Relaxed surfaces of Fe2RhNiAs8 (P-1)

Miller indices refer to the conventional cell with roughly a = 6.0 Å, b = 6.0 Å, c = 6.0 Å, alpha = 61.7°, beta = 90.0°, gamma = 90.0°. A slab's termination, or an adsorbate's site, needn't be the most stable one. Unless it was free, the lattice is the bulk crystal's, which may come from another functional.

A (001) slab (32 As, 8 Fe, 4 Ni and 4 Rh atoms), relaxed in r2SCAN with the first 24 atoms held:
48
Lattice="8.5105 0 0 0.0864 8.5262 0 0 0 23.3279" pbc="T T F"
As 4.189 3.001 9.915
As 7.3 4.192 9.95
As 8.488 7.264 9.915
As 3.088 8.455 9.95
Fe 2.056 2.034 10.373
Fe 6.311 2.034 10.373
Fe 2.099 6.297 10.373
Fe 6.354 6.297 10.373
As 8.433 1.067 10.831
As 1.11 4.138 10.796
As 4.221 5.33 10.831
As 5.409 8.402 10.796
As 3.03 1.937 12.511
As 6.232 3.075 12.497
As 7.329 6.2 12.511
As 2.019 7.338 12.497
Ni 0.934 0.919 13.036
Rh 5.19 0.919 13.036
Rh 0.978 5.182 13.036
Ni 5.233 5.182 13.036
As 8.446 3.026 13.576
As 3.137 4.164 13.562
As 4.234 7.289 13.576
As 7.435 8.427 13.562
As 3.954 0.954 7.194
As 8.252 5.217 7.194
As 5.075 4.019 7.323
As 0.863 8.283 7.323
Ni 3.057 3.025 7.917
Rh 7.267 3.118 7.878
Ni 7.356 7.288 7.917
Rh 3.055 7.381 7.878
As 6.231 0.918 8.145
As 2.019 5.181 8.145
As 0.949 2.06 8.179
As 5.248 6.323 8.179
As 1.983 0.91 15.376
As 5.16 1.984 15.439
As 6.282 5.173 15.376
As 0.948 6.247 15.439
Fe 8.478 4.134 15.579
Fe 4.266 8.397 15.579
Fe 4.153 4.178 15.674
Fe 8.452 8.441 15.674
As 7.496 2.088 16.174
As 2.049 3.209 16.232
As 3.284 6.351 16.174
As 6.347 7.472 16.232

A (001) slab with H added as an adsorbate (32 As, 8 Fe, 1 H, 4 Ni and 4 Rh atoms), relaxed in r2SCAN with the first 24 atoms held:
49
Lattice="8.5105 0 0 0.0864 8.5262 0 0 0 23.3279" pbc="T T F"
As 2.049 3.209 5.846
As 6.347 7.472 5.846
As 7.496 2.088 5.904
As 3.284 6.351 5.904
Fe 4.153 4.178 6.404
Fe 8.452 8.441 6.404
Fe 8.478 4.134 6.499
Fe 4.266 8.397 6.499
As 5.16 1.984 6.639
As 0.948 6.247 6.639
As 1.983 0.91 6.702
As 6.282 5.173 6.702
As 8.446 3.026 8.502
As 3.137 4.164 8.516
As 4.234 7.289 8.502
As 7.435 8.427 8.516
Ni 0.934 0.919 9.042
Rh 5.19 0.919 9.042
Rh 0.978 5.182 9.042
Ni 5.233 5.182 9.042
As 3.03 1.937 9.567
As 6.232 3.075 9.581
As 7.329 6.2 9.567
As 2.019 7.338 9.581
As 8.434 1.077 11.238
As 4.221 5.343 11.244
As 1.114 4.139 11.297
As 5.412 8.391 11.281
Fe 6.297 2.008 11.644
Fe 2.037 2.038 11.699
Fe 2.085 6.278 11.67
Fe 6.338 6.297 11.712
As 4.211 2.998 12.113
As 7.263 4.159 12.066
As 8.512 7.274 12.108
As 3.074 8.46 12.097
As 6.25 0.938 13.863
As 0.991 2.097 13.916
As 2.12 5.214 13.893
As 5.292 6.361 13.931
Ni 3.115 3.051 14.135
Ni 7.398 7.347 14.145
Rh 7.296 3.137 14.192
Rh 3.096 7.426 14.191
As 0.904 8.317 14.739
As 5.127 4.043 14.766
As 8.32 5.272 14.805
As 3.998 0.989 14.892
H 0.164 5.212 16.279

A (001) slab (32 As, 8 Fe, 4 Ni and 4 Rh atoms), relaxed in r2SCAN with the first 24 atoms held:
48
Lattice="8.5105 0 0 0.0864 8.5262 0 0 0 23.3279" pbc="T T F"
As 2.049 3.209 5.846
As 6.347 7.472 5.846
As 7.496 2.088 5.904
As 3.284 6.351 5.904
Fe 4.153 4.178 6.404
Fe 8.452 8.441 6.404
Fe 8.478 4.134 6.499
Fe 4.266 8.397 6.499
As 5.16 1.984 6.639
As 0.948 6.247 6.639
As 1.983 0.91 6.702
As 6.282 5.173 6.702
As 8.446 3.026 8.502
As 3.137 4.164 8.516
As 4.234 7.289 8.502
As 7.435 8.427 8.516
Ni 0.934 0.919 9.042
Rh 5.19 0.919 9.042
Rh 0.978 5.182 9.042
Ni 5.233 5.182 9.042
As 3.03 1.937 9.567
As 6.232 3.075 9.581
As 7.329 6.2 9.567
As 2.019 7.338 9.581
As 8.414 1.072 11.245
As 4.201 5.335 11.245
As 1.109 4.129 11.283
As 5.408 8.394 11.284
Fe 6.287 2.008 11.649
Fe 2.074 6.269 11.65
Fe 2.026 2.026 11.682
Fe 6.323 6.29 11.682
As 4.204 2.993 12.124
As 7.278 4.183 12.08
As 8.502 7.256 12.125
As 3.066 8.445 12.081
As 6.216 0.9 13.903
As 0.934 2.045 13.874
As 2.005 5.162 13.902
As 5.23 6.308 13.875
Ni 3.047 3.004 14.117
Ni 7.343 7.267 14.117
Rh 7.249 3.103 14.154
Rh 3.034 7.366 14.155
As 5.061 3.999 14.718
As 0.846 8.262 14.717
As 3.934 0.934 14.847
As 8.232 5.198 14.843

A (001) slab with O added as an adsorbate (32 As, 8 Fe, 4 Ni, 1 O and 4 Rh atoms, net moment 1.2 μB), relaxed in r2SCAN with the first 24 atoms held:
49
Lattice="8.5105 0 0 0.0864 8.5262 0 0 0 23.3279" pbc="T T F"
As 3.954 0.954 5.944
As 8.252 5.217 5.944
As 5.075 4.019 6.073
As 0.863 8.283 6.073
Rh 7.267 3.118 6.628
Rh 3.055 7.381 6.628
Ni 3.057 3.025 6.667
Ni 7.356 7.288 6.667
As 6.231 0.918 6.895
As 0.949 2.06 6.929
As 2.019 5.181 6.895
As 5.248 6.323 6.929
As 4.189 3.001 8.665
As 7.3 4.192 8.7
As 8.488 7.264 8.665
As 3.088 8.455 8.7
Fe 2.056 2.034 9.123
Fe 6.311 2.034 9.123
Fe 2.099 6.297 9.123
Fe 6.354 6.297 9.123
As 1.11 4.138 9.546
As 5.409 8.402 9.546
As 8.433 1.067 9.581
As 4.221 5.33 9.581
As 2.018 7.343 11.232
As 3.049 1.915 11.266
As 6.209 3.058 11.251
As 7.325 6.217 11.276
Ni 0.967 0.931 11.756
Rh 5.21 0.906 11.81
Rh 0.975 5.204 11.755
Ni 5.246 5.174 11.774
As 8.461 3.003 12.229
As 4.262 7.243 12.242
As 3.13 4.178 12.257
As 7.469 8.449 12.313
As 1.959 0.914 14.092
As 0.907 6.204 14.078
As 5.124 1.874 14.209
Fe 8.392 4.13 14.242
As 6.195 5.175 14.164
Fe 4.219 8.272 14.319
Fe 4.089 4.08 14.394
Fe 8.425 8.44 14.582
As 3.174 6.23 14.864
As 7.443 2.164 14.987
As 1.987 3.202 14.982
As 5.833 7.077 15.733
O 7.416 7.827 15.938

A (001) slab with O added as an adsorbate (32 As, 8 Fe, 4 Ni, 1 O and 4 Rh atoms), relaxed in r2SCAN with the first 24 atoms held:
49
Lattice="8.5105 0 0 0.0864 8.5262 0 0 0 23.3279" pbc="T T F"
As 2.049 3.209 5.846
As 6.347 7.472 5.846
As 7.496 2.088 5.904
As 3.284 6.351 5.904
Fe 4.153 4.178 6.404
Fe 8.452 8.441 6.404
Fe 8.478 4.134 6.499
Fe 4.266 8.397 6.499
As 5.16 1.984 6.639
As 0.948 6.247 6.639
As 1.983 0.91 6.702
As 6.282 5.173 6.702
As 8.446 3.026 8.502
As 3.137 4.164 8.516
As 4.234 7.289 8.502
As 7.435 8.427 8.516
Ni 0.934 0.919 9.042
Rh 5.19 0.919 9.042
Rh 0.978 5.182 9.042
Ni 5.233 5.182 9.042
As 3.03 1.937 9.567
As 6.232 3.075 9.581
As 7.329 6.2 9.567
As 2.019 7.338 9.581
As 4.207 5.326 11.241
As 8.419 1.066 11.256
As 1.092 4.132 11.294
As 5.415 8.394 11.28
Fe 6.289 2.005 11.638
Fe 2.022 2.031 11.683
Fe 2.064 6.26 11.685
Fe 6.329 6.287 11.688
As 4.209 2.976 12.085
As 7.27 4.177 12.087
As 3.068 8.459 12.06
As 8.51 7.249 12.16
As 5.229 6.325 13.846
As 6.217 0.917 13.897
As 0.934 2.073 13.884
As 2.288 5.153 13.869
Ni 3.102 2.983 14.091
Ni 7.328 7.307 14.125
Rh 3.08 7.41 14.135
Rh 7.22 3.133 14.18
As 0.859 8.295 14.711
As 5.05 4.005 14.785
As 3.971 0.953 14.886
As 7.854 5.272 15.055
O 1.113 5.171 15.238

A (001) slab with O added as an adsorbate (32 As, 8 Fe, 4 Ni, 1 O and 4 Rh atoms, net moment 1 μB), relaxed in r2SCAN with the first 24 atoms held:
49
Lattice="8.5105 0 0 0.0864 8.5262 0 0 0 23.3279" pbc="T T F"
As 3.954 0.954 5.944
As 8.252 5.217 5.944
As 5.075 4.019 6.073
As 0.863 8.283 6.073
Rh 7.267 3.118 6.628
Rh 3.055 7.381 6.628
Ni 3.057 3.025 6.667
Ni 7.356 7.288 6.667
As 6.231 0.918 6.895
As 0.949 2.06 6.929
As 2.019 5.181 6.895
As 5.248 6.323 6.929
As 4.189 3.001 8.665
As 7.3 4.192 8.7
As 8.488 7.264 8.665
As 3.088 8.455 8.7
Fe 2.056 2.034 9.123
Fe 6.311 2.034 9.123
Fe 2.099 6.297 9.123
Fe 6.354 6.297 9.123
As 1.11 4.138 9.546
As 5.409 8.402 9.546
As 8.433 1.067 9.581
As 4.221 5.33 9.581
As 6.234 3.084 11.226
As 2.014 7.354 11.226
As 3.06 1.951 11.255
As 7.343 6.23 11.276
Ni 0.982 0.945 11.728
Ni 5.269 5.186 11.742
Rh 5.215 0.952 11.773
Rh 0.996 5.225 11.77
As 8.473 3.006 12.243
As 4.263 7.266 12.216
As 3.143 4.211 12.267
As 7.441 8.452 12.387
As 2.015 0.92 13.945
As 5.18 1.995 14.14
As 6.312 5.155 14.05
As 0.991 6.227 14.161
Fe 4.286 8.393 14.204
Fe 8.498 4.114 14.259
Fe 4.168 4.192 14.388
Fe 8.583 8.421 14.732
As 6.365 7.507 14.782
As 7.492 2.112 14.933
As 2.069 3.186 14.924
As 3.321 6.365 14.891
O 0.797 8.367 16.172

A (001) slab (32 As, 8 Fe, 4 Ni and 4 Rh atoms), relaxed in r2SCAN with the first 24 atoms held:
48
Lattice="8.5105 0 0 0.0864 8.5262 0 0 0 23.3279" pbc="T T F"
As 3.954 0.954 5.944
As 8.252 5.217 5.944
As 5.075 4.019 6.073
As 0.863 8.283 6.073
Rh 7.267 3.118 6.628
Rh 3.055 7.381 6.628
Ni 3.057 3.025 6.667
Ni 7.356 7.288 6.667
As 6.231 0.918 6.895
As 0.949 2.06 6.929
As 2.019 5.181 6.895
As 5.248 6.323 6.929
As 4.189 3.001 8.665
As 7.3 4.192 8.7
As 8.488 7.264 8.665
As 3.088 8.455 8.7
Fe 2.056 2.034 9.123
Fe 6.311 2.034 9.123
Fe 2.099 6.297 9.123
Fe 6.354 6.297 9.123
As 1.11 4.138 9.546
As 5.409 8.402 9.546
As 8.433 1.067 9.581
As 4.221 5.33 9.581
As 6.233 3.08 11.237
As 2.021 7.343 11.237
As 3.04 1.931 11.267
As 7.337 6.194 11.268
Ni 0.968 0.921 11.765
Rh 5.206 0.945 11.778
Rh 0.992 5.209 11.779
Ni 5.266 5.183 11.764
As 8.484 2.999 12.231
As 4.272 7.261 12.234
As 3.141 4.194 12.254
As 7.441 8.456 12.253
As 2.002 0.899 14.115
As 6.299 5.16 14.118
As 5.169 1.983 14.171
Fe 8.503 4.118 14.242
As 0.957 6.245 14.173
Fe 4.292 8.379 14.246
Fe 4.153 4.178 14.375
Fe 8.452 8.44 14.378
As 7.519 2.097 14.875
As 3.306 6.356 14.877
As 2.061 3.202 14.957
As 6.36 7.462 14.963
